Relaxed point defects in BaHfSe3 (Pnma)

Each is one defect in a periodic cell, named by the atoms that it adds and removes. Nearby atoms may have rearranged, and its site needn't be the most stable one. Unless it was free, the lattice is the bulk crystal's, which may come from another functional.

Se in place of one Ba atom (Ba11Hf12Se37, charge +1, atomic moments summing to 0.7 μB), relaxed in r2SCAN+rVV10:
60
Lattice="-9.049 -4.0032 0 0 -12.0097 0 0 4.0032 14.935" pbc="T T T"
Se -3.068 -7.005 0.024
Se -3.035 -10.99 0.091
Se -3.051 -3.029 0.103
Hf -7.567 -6.99 0.831
Hf -7.592 -15.083 0.873
Hf -7.521 -11.009 0.888
Se -0.279 -1.007 1.549
Se -0.24 -5.014 1.65
Se -0.24 -9.004 1.655
Ba -3.957 -13.005 2.595
Ba -3.994 -8.996 2.627
Ba -4.008 -5.012 2.617
Se -6.497 -11.028 3.218
Se -6.53 -7.006 3.174
Se -6.513 -2.991 3.174
Se -1.934 -3.007 4.225
Se -1.977 -11.008 4.286
Se -1.979 -6.995 4.287
Ba -8.461 -4.988 4.849
Ba -8.48 -13.012 4.898
Ba -8.461 -9.01 4.872
Se -4.779 -9.003 5.936
Se -4.758 -1.028 5.945
Se -4.763 -4.973 5.955
Hf -2.969 -2.998 6.504
Hf -3.077 -11.022 6.562
Hf -3.075 -6.991 6.567
Se -7.566 -10.954 7.393
Se -7.539 -7.056 7.384
Se -7.505 -3.001 7.387
Se -1.571 -9.004 7.534
Se -1.563 -4.987 7.575
Se -1.549 -1.016 7.56
Hf -5.962 -9.014 8.401
Hf -6.123 -5.116 8.38
Hf -6.132 -0.876 8.374
Se -4.446 -2.989 8.881
Se -4.303 -11.037 9.046
Se -4.316 -6.986 9.051
Ba -0.568 -7.059 10.026
Ba -0.56 1.034 9.995
Ba -0.431 -3.005 10.064
Se -7.085 -9.033 10.68
Se -7.109 -4.914 10.664
Se -7.122 -1.061 10.655
Se -3.691 -2.996 11.303
Se -2.65 -9.014 11.76
Se -2.491 -5.089 11.81
Se -2.486 -0.926 11.792
Ba -5.214 -6.893 12.368
Ba -5.203 0.876 12.357
Se -8.902 -10.989 13.371
Se -8.855 -7.006 13.422
Se -8.927 -3.041 13.364
Hf -1.532 2.995 14.047
Hf -1.436 -4.959 14.313
Hf -1.431 -1.01 14.308
Se -6.122 -1.021 14.839
Se -6.099 -9.021 14.862
Se -6.105 -4.997 14.895

Se in place of one Ba atom (Ba11Hf12Se37, charge -1, atomic moments summing to 0.7 μB), relaxed in r2SCAN+rVV10:
60
Lattice="-9.049 -4.0032 0 0 -12.0097 0 0 4.0032 14.935" pbc="T T T"
Se -3.046 -11.017 0.072
Se -3.007 -2.975 0.062
Se -2.893 -6.819 0.317
Hf -7.579 -15.03 0.857
Hf -7.593 -11.036 0.863
Hf -7.565 -6.945 0.876
Se -0.281 -9.014 1.511
Se -0.246 -4.983 1.537
Se -0.269 -0.979 1.542
Ba -3.943 -12.995 2.579
Ba -3.989 -8.999 2.624
Ba -4.022 -4.907 2.668
Se -6.504 -11.026 3.18
Se -6.501 -6.978 3.203
Se -6.53 -2.946 3.189
Se -1.983 -6.979 4.25
Se -1.968 -10.996 4.254
Se -1.954 -2.981 4.273
Ba -8.472 -8.995 4.841
Ba -8.498 -12.984 4.852
Ba -8.474 -4.984 4.853
Se -4.767 -9.006 5.897
Se -4.782 -5 5.906
Se -4.77 -1.004 5.883
Hf -3.072 -11.031 6.552
Hf -3.068 -6.995 6.557
Hf -3.077 -3.011 6.579
Se -7.485 -11.007 7.343
Se -7.532 -2.999 7.348
Se -7.5 -7.011 7.358
Se -1.556 -9.009 7.502
Se -1.536 -5.013 7.515
Se -1.544 -0.996 7.509
Hf -6.007 -9.006 8.346
Hf -6.021 -4.966 8.392
Hf -5.997 -1.049 8.371
Se -4.291 -11.023 8.995
Se -4.308 -6.999 8.995
Se -4.28 -3.007 9.012
Ba -0.454 -7.101 9.962
Ba -0.503 -2.97 10.004
Ba -0.63 0.999 10.052
Se -7.124 -4.924 10.636
Se -7.103 -1.1 10.616
Se -7.068 -9.035 10.658
Se -2.417 -5.13 11.467
Se -2.639 -8.984 11.725
Se -2.485 -1.029 11.753
Ba -5.179 -6.884 12.314
Ba -5.089 0.793 12.294
Se -3.783 -3.921 13.131
Se -8.869 -10.988 13.365
Se -8.875 -7.016 13.379
Se -8.791 -2.897 13.358
Hf -1.568 -5.004 14.033
Hf -1.376 -0.828 14.003
Hf -1.518 3.039 14.006
Se -6.091 -9.013 14.815
Se -6.129 -4.988 14.933
Se -6.061 -0.99 14.892

Ba in place of one Se atom (Ba13Hf12Se35, charge +2), loosely relaxed in r2SCAN+rVV10:
60
Lattice="-9.049 -4.0032 0 0 -12.0097 0 0 4.0032 14.935" pbc="T T T"
Se -2.831 -3.024 0.031
Se -3.263 -10.83 0.141
Se -3.163 -7.147 0.171
Hf -7.591 -14.953 0.858
Hf -7.567 -11.088 0.857
Hf -7.374 -7.011 1.217
Se -0.207 -1.117 1.439
Se -0.191 -4.936 1.51
Se -0.258 -9.015 1.579
Ba -4.015 -13.037 2.622
Ba -3.903 -4.951 2.611
Ba -3.923 -9.021 2.737
Se -6.496 -10.971 3.153
Se -6.512 -3.052 3.151
Se -6.36 -6.99 3.428
Se -1.951 -11.05 4.239
Se -1.959 -6.965 4.261
Se -1.941 -3.002 4.253
Ba -8.445 -12.999 4.844
Ba -8.489 -4.993 4.916
Ba -8.475 -9.023 4.961
Se -4.816 -9.011 5.943
Se -4.807 -4.996 5.921
Se -4.815 -1.015 5.898
Hf -3.129 -11.017 6.486
Hf -3.065 -3.036 6.529
Hf -3.077 -6.973 6.551
Se -7.511 -11.024 7.445
Se -1.573 -8.97 7.422
Se -7.484 -3.003 7.361
Se -7.514 -6.996 7.46
Se -1.563 -5.01 7.541
Se -1.576 -1.046 7.451
Hf -5.998 -1.006 8.347
Hf -6.001 -9.007 8.418
Hf -5.993 -4.999 8.375
Se -4.261 -11.038 9.028
Se -4.258 -2.989 9.006
Se -4.287 -7 9.055
Ba -0.775 1.001 9.604
Ba -0.602 -7.032 10.049
Ba -0.579 -3.023 10.062
Se -7.099 -9.052 10.71
Se -7.152 -4.884 10.702
Se -7.133 -1.072 10.69
Se -2.527 -5.067 11.749
Se -2.373 -9.112 11.858
Se -2.241 -0.851 11.882
Ba -4.751 -2.961 12.194
Ba -5.166 -6.994 12.298
Ba -5.044 0.972 12.364
Ba -8.551 -2.899 12.9
Se -8.87 -11.04 13.408
Se -8.837 -7.044 13.406
Hf -1.475 -5.031 14.092
Hf -1.765 -8.625 14.284
Hf -1.629 -1.382 14.311
Se -6.231 -4.85 14.708
Se -6.031 -9.043 14.823
Se -6.158 -1.126 14.76

Ba in place of one Se atom (Ba13Hf12Se35, charge +4), loosely relaxed in r2SCAN+rVV10:
60
Lattice="-9.049 -4.0032 0 0 -12.0097 0 0 4.0032 14.935" pbc="T T T"
Se -2.852 -3.029 0.043
Se -3.246 -10.809 0.114
Se -3.159 -7.177 0.133
Hf -7.569 -14.981 0.91
Hf -7.563 -11.065 0.904
Hf -7.39 -7.004 1.237
Se -0.216 -1.107 1.445
Se -0.241 -9.018 1.548
Se -0.203 -4.929 1.501
Ba -4.018 -13.035 2.682
Ba -3.91 -4.964 2.676
Ba -3.93 -9.013 2.768
Se -6.507 -10.969 3.175
Se -6.514 -3.054 3.182
Se -6.38 -6.996 3.436
Se -1.954 -11.043 4.232
Se -1.942 -3.002 4.246
Se -1.955 -6.973 4.254
Ba -8.458 -13 4.871
Ba -8.503 -4.998 4.94
Ba -8.489 -9.019 4.981
Se -4.819 -9.009 5.941
Se -4.809 -4.996 5.917
Se -4.817 -1.016 5.89
Hf -3.137 -11.02 6.48
Hf -3.078 -6.98 6.546
Hf -3.062 -3.041 6.525
Se -7.503 -11.024 7.447
Se -1.58 -8.975 7.414
Se -7.47 -3.001 7.368
Se -1.583 -1.042 7.442
Se -7.505 -6.996 7.462
Se -1.57 -5.011 7.532
Hf -5.986 -0.993 8.335
Hf -5.998 -9.002 8.416
Hf -5.987 -4.996 8.366
Se -4.25 -11.032 9.032
Se -4.253 -2.991 8.997
Se -4.279 -7.006 9.053
Ba -0.772 1 9.587
Ba -0.59 -7.042 10.011
Ba -0.57 -3.012 10.025
Se -7.111 -9.053 10.712
Se -7.14 -4.882 10.707
Se -7.112 -1.063 10.69
Se -2.495 -5.078 11.731
Se -2.349 -9.116 11.866
Se -2.227 -0.839 11.885
Ba -4.731 -2.957 12.141
Ba -5.177 -6.997 12.247
Ba -5.05 0.988 12.315
Ba -8.494 -2.9 12.862
Se -8.9 -11.102 13.442
Se -8.862 -6.994 13.422
Hf -1.429 -5.027 14.027
Hf -1.814 -8.674 14.294
Hf -1.68 -1.345 14.312
Se -6.236 -4.857 14.734
Se -6.058 -9.031 14.836
Se -6.144 -1.126 14.78

Ba in place of one Se atom (Ba13Hf12Se35, charge +3, atomic moments summing to 0.6 μB), loosely relaxed in r2SCAN+rVV10:
60
Lattice="-9.049 -4.0032 0 0 -12.0097 0 0 4.0032 14.935" pbc="T T T"
Se -2.832 -3.029 0.031
Se -3.261 -10.827 0.128
Se -3.161 -7.151 0.152
Hf -7.587 -14.971 0.881
Hf -7.571 -11.075 0.876
Hf -7.387 -7.009 1.235
Se -0.199 -4.935 1.519
Se -0.213 -1.115 1.454
Se -0.249 -9.017 1.568
Ba -4.012 -13.041 2.642
Ba -3.902 -4.954 2.632
Ba -3.924 -9.018 2.74
Se -6.499 -10.972 3.159
Se -6.513 -3.053 3.163
Se -6.367 -6.994 3.437
Se -1.955 -11.045 4.234
Se -1.938 -3.004 4.25
Se -1.959 -6.97 4.257
Ba -8.45 -13 4.851
Ba -8.497 -4.991 4.924
Ba -8.483 -9.026 4.967
Se -4.816 -9.008 5.941
Se -4.807 -4.996 5.922
Se -4.816 -1.016 5.895
Hf -3.133 -11.019 6.479
Hf -3.077 -6.978 6.546
Hf -3.062 -3.042 6.523
Se -7.511 -11.023 7.446
Se -1.576 -8.973 7.417
Se -7.476 -3 7.365
Se -1.582 -1.043 7.447
Se -7.511 -6.995 7.464
Se -1.568 -5.01 7.536
Hf -5.994 -0.992 8.342
Hf -6.002 -9.002 8.418
Hf -5.992 -4.992 8.375
Se -4.254 -11.033 9.026
Se -4.256 -2.987 8.996
Se -4.286 -7.004 9.051
Ba -0.778 1.002 9.601
Ba -0.596 -7.035 10.043
Ba -0.574 -3.022 10.058
Se -7.099 -9.053 10.713
Se -7.148 -4.878 10.705
Se -7.12 -1.068 10.688
Se -2.515 -5.074 11.734
Se -2.368 -9.11 11.859
Se -2.235 -0.848 11.88
Ba -4.735 -2.961 12.17
Ba -5.172 -6.987 12.276
Ba -5.041 0.975 12.344
Ba -8.53 -2.885 12.884
Se -8.878 -11.07 13.422
Se -8.835 -7.027 13.409
Hf -1.464 -5.032 14.066
Hf -1.783 -8.646 14.288
Hf -1.635 -1.372 14.307
Se -6.239 -4.848 14.726
Se -6.053 -9.04 14.832
Se -6.156 -1.132 14.774

Ba in place of one Hf atom (Ba13Hf11Se36, charge -2), relaxed in r2SCAN+rVV10:
60
Lattice="-9.049 -4.0032 0 0 -12.0097 0 0 4.0032 14.935" pbc="T T T"
Se -3.112 -3.047 0.006
Se -2.901 -10.975 0.11
Hf -7.554 -10.99 0.833
Hf -7.593 -7.031 0.834
Ba -7.622 -15.014 1.099
Se -0.271 -5.015 1.499
Se -0.426 -8.619 1.581
Se -0.463 -1.374 1.576
Ba -3.891 -13.013 2.595
Ba -3.893 -8.975 2.552
Ba -3.941 -5.014 2.595
Se -6.43 -10.984 3.167
Se -6.47 -7.017 3.169
Se -6.19 -2.994 3.706
Se -1.892 -10.992 4.29
Se -1.946 -6.986 4.326
Se -1.946 -3.034 4.327
Ba -8.431 -9.009 4.808
Ba -8.376 -12.984 4.861
Ba -8.4 -5.009 4.861
Se -4.729 -9.013 5.919
Se -4.719 -5.054 5.971
Se -4.701 -0.947 5.964
Hf -3.008 -11 6.59
Hf -3.028 -7.023 6.613
Hf -3.037 -3.012 6.601
Se -7.505 -11 7.392
Se -7.499 -7.017 7.38
Se -7.504 -2.999 7.414
Se -1.495 -9.012 7.568
Se -1.509 -5 7.561
Se -1.505 -1.006 7.552
Hf -5.998 -5 8.349
Hf -5.993 -9.006 8.367
Hf -5.989 -0.983 8.358
Se -4.284 -10.994 9.041
Se -4.282 -7.018 9.042
Se -4.292 -3.005 9.022
Ba -0.659 -7.02 10.09
Ba -0.612 -3.002 10.08
Ba -0.625 0.995 10.096
Se -7.119 -9.002 10.636
Se -7.128 -5.015 10.627
Se -7.125 -1.004 10.627
Se -2.593 -4.975 11.717
Se -2.633 -0.997 11.699
Se -2.66 -9.056 11.752
Ba -5.093 -6.964 12.317
Ba -5.135 -3.038 12.282
Ba -5.227 0.98 12.4
Se -8.92 -11.032 13.22
Se -8.831 -6.967 13.32
Se -8.874 -3.033 13.328
Hf -1.44 -4.962 14.028
Hf -1.544 -0.997 14.029
Hf -1.475 3.002 14.038
Se -5.948 -8.751 14.764
Se -6.056 -4.997 14.829
Se -6.008 -1.272 14.755
Se -3.05 -3.001 14.901

Hf in place of one Se atom (Ba12Hf13Se35, charge +2, atomic moments summing to 1.1 μB), loosely relaxed in r2SCAN+rVV10:
60
Lattice="-9.049 -4.0032 0 0 -12.0097 0 0 4.0032 14.935" pbc="T T T"
Se -6.087 -13.038 0.026
Se -6.106 -4.981 0.007
Se -3.014 -10.995 0.079
Se -3.022 -7.003 0.074
Se -3.005 -3.01 0.086
Hf -7.663 -15.013 0.864
Hf -7.615 -11.008 0.935
Hf -7.621 -7.033 0.939
Se -0.27 -9.007 1.589
Se -0.291 -5.007 1.576
Se -0.268 -0.988 1.607
Ba -3.906 -12.968 2.582
Ba -3.963 -8.993 2.624
Ba -3.923 -5.027 2.573
Se -6.498 -11.003 3.216
Se -6.512 -6.986 3.221
Se -6.473 -3.005 3.42
Se -1.95 -10.978 4.315
Se -1.974 -6.991 4.318
Se -2.042 -3.022 4.272
Ba -8.502 -8.989 4.832
Ba -8.595 -12.914 4.854
Ba -8.639 -5.085 4.881
Se -4.711 -5.295 5.879
Se -4.699 -0.721 5.877
Se -4.719 -9.003 5.953
Hf -5.804 -3.008 6.01
Hf -2.988 -10.906 6.634
Hf -2.982 -7.096 6.649
Hf -2.9 -2.983 6.638
Se -7.598 -10.895 7.379
Se -7.601 -7.093 7.39
Se -1.388 -9.035 7.605
Se -1.561 -5.012 7.633
Se -1.485 -0.956 7.616
Hf -5.998 -9.004 8.381
Hf -5.961 -5.384 8.374
Hf -5.981 -0.615 8.364
Se -4.8 -2.995 8.603
Se -4.238 -10.904 9.106
Se -4.235 -7.123 9.12
Ba -0.597 -6.985 10.134
Ba -0.562 -3.016 10.13
Ba -0.657 0.992 10.165
Se -7.114 -4.988 10.583
Se -7.134 -1.014 10.576
Se -7.084 -9.02 10.682
Se -2.607 -8.991 11.793
Se -2.63 -4.982 11.756
Se -2.637 -1.044 11.753
Ba -5.172 -7.006 12.412
Ba -5.2 -3.007 12.377
Ba -5.158 0.987 12.398
Se -8.827 -11.007 13.427
Se -8.829 -7.012 13.4
Se -8.835 -2.998 13.4
Hf -1.494 -1.003 14.038
Hf -1.532 -4.97 14.058
Hf -1.518 2.991 14.084
Se -6.096 -4.997 14.909

Hf in place of one Se atom (Ba12Hf13Se35, charge +4), relaxed in r2SCAN+rVV10:
60
Lattice="-9.049 -4.0032 0 0 -12.0097 0 0 4.0032 14.935" pbc="T T T"
Se -6.086 -13.039 0.004
Se -2.988 -10.992 0.058
Se -2.997 -7.015 0.058
Se -2.984 -3.012 0.07
Hf -7.661 -15.016 0.8
Hf -7.612 -11.014 0.915
Hf -7.621 -7.035 0.919
Se -0.269 -9.022 1.572
Se -0.284 -5.013 1.56
Se -0.262 -0.978 1.593
Ba -3.892 -12.961 2.501
Ba -3.912 -5.04 2.492
Ba -3.97 -8.996 2.576
Se -6.478 -11.01 3.193
Se -6.493 -6.991 3.197
Se -6.407 -2.997 3.36
Se -1.997 -3.032 4.212
Se -1.971 -11.002 4.293
Se -1.992 -6.964 4.307
Ba -8.571 -12.926 4.761
Ba -8.437 -9.004 4.78
Ba -8.579 -5.064 4.784
Hf -5.576 -2.999 5.835
Se -4.861 -5.394 5.886
Se -4.857 -0.613 5.882
Se -4.732 -9.004 5.965
Hf -2.956 -10.855 6.59
Hf -2.951 -7.153 6.607
Hf -2.743 -2.992 6.57
Se -7.577 -10.899 7.409
Se -7.583 -7.1 7.415
Se -1.36 -9.035 7.576
Se -1.589 -5.037 7.596
Se -1.499 -0.938 7.566
Hf -6.035 -9.006 8.433
Se -4.852 -3.001 8.443
Hf -5.934 -0.543 8.448
Hf -5.916 -5.468 8.455
Se -4.192 -10.882 9.123
Se -4.187 -7.15 9.137
Ba -0.588 -6.993 10.177
Ba -0.558 -3.012 10.17
Ba -0.687 0.99 10.221
Se -7.091 -4.961 10.582
Se -7.106 -1.045 10.58
Se -7.078 -9.02 10.717
Se -2.623 -4.983 11.733
Se -2.637 -1.054 11.741
Se -2.603 -8.988 11.79
Ba -5.152 -7.006 12.449
Ba -5.168 -3.011 12.432
Ba -5.131 0.983 12.432
Se -8.811 -11.012 13.393
Se -8.806 -7.013 13.388
Se -8.817 -3.004 13.387
Hf -1.519 -4.971 14.036
Hf -1.476 -1.01 14.023
Hf -1.501 2.984 14.073
Se -6.1 -5.001 14.905
Se -6.104 -0.984 14.924

Hf in place of one Se atom (Ba12Hf13Se35, charge +6), loosely relaxed in r2SCAN+rVV10:
60
Lattice="-9.049 -4.0032 0 0 -12.0097 0 0 4.0032 14.935" pbc="T T T"
Se -6.014 -13.032 0.015
Se -2.928 -11.001 0.069
Se -2.905 -7.005 0.104
Se -2.996 -3.006 0.06
Hf -7.665 -3.438 0.645
Hf -7.722 -10.579 0.677
Hf -7.517 -7.031 0.969
Se -0.281 -4.907 1.649
Se -0.232 -1.087 1.629
Se -0.211 -9.007 1.657
Hf -6.885 -13.023 2.292
Ba -3.388 -0.988 2.577
Ba -3.783 -8.944 2.683
Ba -3.785 -5.04 2.673
Se -6.433 -6.982 3.241
Se -6.375 -10.856 3.272
Se -6.398 -3.181 3.279
Se -1.892 -6.969 4.398
Se -1.951 -3.024 4.427
Se -1.972 -10.991 4.454
Ba -8.405 -8.956 5
Ba -8.496 -5.029 5.063
Ba -8.67 -12.989 5.248
Se -4.76 -9.007 5.967
Se -4.75 -4.975 5.966
Hf -3.138 -6.983 6.62
Hf -2.937 -10.737 6.799
Hf -2.875 -3.284 6.778
Se -7.394 -11.05 7.441
Se -7.439 -2.967 7.443
Se -7.494 -7 7.484
Se -1.739 -0.997 7.523
Se -1.427 -5.113 7.635
Se -1.531 -8.91 7.738
Hf -5.975 -8.963 8.463
Hf -5.977 -5.032 8.459
Hf -6.115 -1.02 8.616
Se -4.314 -11.082 9.03
Se -4.3 -2.944 9.01
Se -4.254 -6.99 9.091
Ba -0.515 -6.987 10.148
Ba -0.525 -2.984 10.082
Ba -0.562 0.947 10.115
Se -7.055 -9.006 10.744
Se -7.065 -5 10.731
Se -7.14 -1.026 10.84
Se -2.536 -9.011 11.723
Se -2.518 -4.992 11.742
Se -2.544 -1.029 11.748
Ba -5.057 -6.996 12.319
Ba -5.043 -3.033 12.322
Ba -5.043 0.99 12.305
Se -8.783 -10.999 13.369
Se -8.771 -7.009 13.364
Se -8.776 -3.018 13.429
Hf -1.536 -4.986 14.021
Hf -1.5 -0.938 14.006
Hf -1.481 2.923 13.974
Se -5.94 -4.949 14.925
Se -5.942 -1.098 14.884

Hf in place of one Se atom (Ba12Hf13Se35, charge +3, atomic moments summing to 0.4 μB), relaxed in r2SCAN+rVV10:
60
Lattice="-9.049 -4.0032 0 0 -12.0097 0 0 4.0032 14.935" pbc="T T T"
Se -6.091 -13.042 0.029
Se -6.116 -4.974 0.008
Se -3.012 -10.994 0.079
Se -3.015 -7.002 0.074
Se -3.004 -3.008 0.087
Hf -7.674 -15.01 0.85
Hf -7.616 -11.01 0.937
Hf -7.627 -7.033 0.932
Se -0.279 -9.006 1.589
Se -0.292 -5.008 1.575
Se -0.275 -0.985 1.607
Ba -3.938 -5.024 2.547
Ba -3.907 -12.967 2.561
Ba -3.965 -8.992 2.606
Se -6.487 -11.005 3.215
Se -6.507 -6.99 3.212
Se -6.484 -2.995 3.451
Se -1.945 -10.987 4.311
Se -1.987 -6.966 4.312
Se -2.041 -3.033 4.269
Ba -8.607 -12.892 4.822
Ba -8.476 -8.998 4.801
Ba -8.626 -5.098 4.833
Se -4.763 -5.324 5.87
Se -4.719 -0.706 5.87
Se -4.729 -9.004 5.958
Hf -5.757 -3.013 6.009
Hf -2.975 -10.89 6.616
Hf -2.972 -7.119 6.633
Hf -2.821 -2.965 6.638
Se -7.588 -10.893 7.384
Se -7.599 -7.117 7.396
Se -1.393 -9.028 7.6
Se -1.59 -5.011 7.627
Se -1.479 -0.941 7.605
Hf -6.015 -9.015 8.414
Hf -5.973 -5.413 8.387
Hf -5.98 -0.605 8.378
Se -4.792 -3.005 8.568
Se -4.221 -10.914 9.108
Se -4.225 -7.118 9.12
Ba -0.601 -6.987 10.167
Ba -0.563 -3.013 10.17
Ba -0.678 0.997 10.207
Se -7.115 -4.969 10.576
Se -7.13 -1.026 10.569
Se -7.085 -9.022 10.701
Se -2.615 -8.986 11.797
Se -2.631 -4.979 11.757
Se -2.642 -1.048 11.757
Ba -5.169 -7 12.431
Ba -5.196 -3.006 12.406
Ba -5.15 0.983 12.414
Se -8.825 -11.008 13.425
Se -8.826 -7.01 13.408
Se -8.832 -2.995 13.4
Hf -1.492 -1 14.04
Hf -1.533 -4.969 14.059
Hf -1.52 2.99 14.086
Se -6.103 -4.997 14.913

Hf in place of one Se atom (Ba12Hf13Se35, charge +5, atomic moments summing to 0.6 μB), loosely relaxed in r2SCAN+rVV10:
60
Lattice="-9.049 -4.0032 0 0 -12.0097 0 0 4.0032 14.935" pbc="T T T"
Se -2.92 -10.996 0.078
Se -2.907 -7.011 0.107
Se -2.999 -3.002 0.068
Hf -7.709 -10.54 0.688
Hf -7.65 -3.478 0.655
Hf -7.524 -7.03 0.935
Se -0.247 -1.105 1.635
Se -0.222 -8.998 1.66
Se -0.303 -4.895 1.653
Hf -6.892 -13.02 2.256
Ba -3.798 -5.046 2.642
Ba -3.399 -0.986 2.557
Ba -3.804 -8.942 2.656
Se -6.425 -6.982 3.236
Se -6.371 -10.868 3.278
Se -6.393 -3.166 3.275
Se -1.901 -6.969 4.398
Se -1.968 -3.022 4.431
Se -1.98 -10.992 4.455
Ba -8.406 -8.95 4.963
Ba -8.49 -5.034 5.022
Ba -8.67 -12.988 5.221
Se -4.757 -9.008 5.973
Se -4.745 -4.976 5.97
Hf -3.135 -6.984 6.621
Hf -2.93 -10.735 6.801
Hf -2.871 -3.283 6.784
Se -7.4 -11.049 7.436
Se -7.448 -2.968 7.437
Se -7.5 -7 7.478
Se -1.727 -0.998 7.523
Se -1.421 -5.114 7.636
Se -1.521 -8.909 7.736
Hf -5.981 -8.962 8.464
Hf -5.982 -5.032 8.457
Hf -6.122 -1.02 8.613
Se -4.318 -11.083 9.028
Se -4.305 -2.942 9.01
Se -4.259 -6.99 9.092
Ba -0.529 -2.984 10.105
Ba -0.577 0.947 10.132
Ba -0.524 -6.988 10.17
Se -7.054 -9.007 10.744
Se -7.065 -4.997 10.727
Se -7.143 -1.028 10.835
Se -2.541 -9.008 11.739
Se -2.519 -4.993 11.751
Se -2.546 -1.03 11.763
Ba -5.044 0.983 12.341
Ba -5.057 -6.994 12.356
Ba -5.044 -3.034 12.362
Se -8.782 -11.006 13.38
Se -8.773 -7.002 13.374
Se -8.773 -3.019 13.407
Hf -1.519 -4.982 14.035
Hf -1.489 -0.935 14.031
Hf -1.464 2.916 13.995
Se -5.99 -9.033 14.934
Se -5.913 -4.948 14.901
Se -5.911 -1.102 14.859

Hf in place of one Ba atom (Ba11Hf13Se36, charge +2), loosely relaxed in r2SCAN+rVV10:
60
Lattice="-9.049 -4.0032 0 0 -12.0097 0 0 4.0032 14.935" pbc="T T T"
Se -3.043 -11.003 0.062
Se -3.125 -7.011 0.092
Se -3.074 -3.008 0.089
Hf -7.583 -7.028 0.834
Hf -7.618 -15.081 0.868
Hf -7.588 -11 0.892
Se -0.295 -1.009 1.534
Se -0.308 -9 1.555
Se -0.311 -5.014 1.564
Ba -3.971 -12.996 2.566
Ba -3.997 -9.01 2.618
Ba -4.01 -5.008 2.588
Se -6.517 -11.033 3.209
Se -6.528 -7.01 3.176
Se -6.509 -2.985 3.17
Se -1.877 -3.002 4.192
Se -1.963 -11.013 4.277
Se -1.957 -7.001 4.285
Ba -8.411 -4.971 4.839
Ba -8.47 -13.025 4.867
Ba -8.408 -9.021 4.875
Se -4.696 -4.966 5.94
Se -4.699 -1.035 5.937
Se -4.769 -9.006 5.951
Hf -2.882 -2.996 6.453
Hf -3.011 -10.988 6.569
Hf -3.003 -7.027 6.576
Se -7.5 -11.044 7.506
Se -7.47 -6.977 7.476
Se -1.474 -4.996 7.548
Se -7.44 -3.003 7.485
Se -1.472 -0.996 7.533
Se -1.49 -9.012 7.571
Hf -5.949 -5.076 8.296
Hf -5.959 -0.923 8.3
Hf -5.906 -9.018 8.432
Se -4.109 -2.997 8.9
Se -4.226 -11.013 9.053
Se -4.229 -7.014 9.053
Ba -0.694 -6.979 10.14
Ba -0.537 -2.97 10.112
Ba -0.633 0.967 10.12
Se -7.124 -9.015 10.669
Se -6.705 -4.762 10.798
Se -6.713 -1.264 10.803
Hf -4.709 -2.997 11.275
Se -2.612 -9.026 11.738
Se -2.83 -4.843 11.761
Se -2.843 -1.15 11.776
Ba -5.157 -7.022 12.431
Ba -5.175 1.008 12.427
Se -8.914 -10.975 13.354
Se -8.902 -6.991 13.373
Se -8.943 -3.075 13.358
Hf -1.517 3.013 14.049
Hf -1.56 -4.918 14.18
Hf -1.562 -1.007 14.179
Se -6.152 -1.03 14.812
Se -6.143 -9.006 14.882
Se -6.13 -5.009 14.852
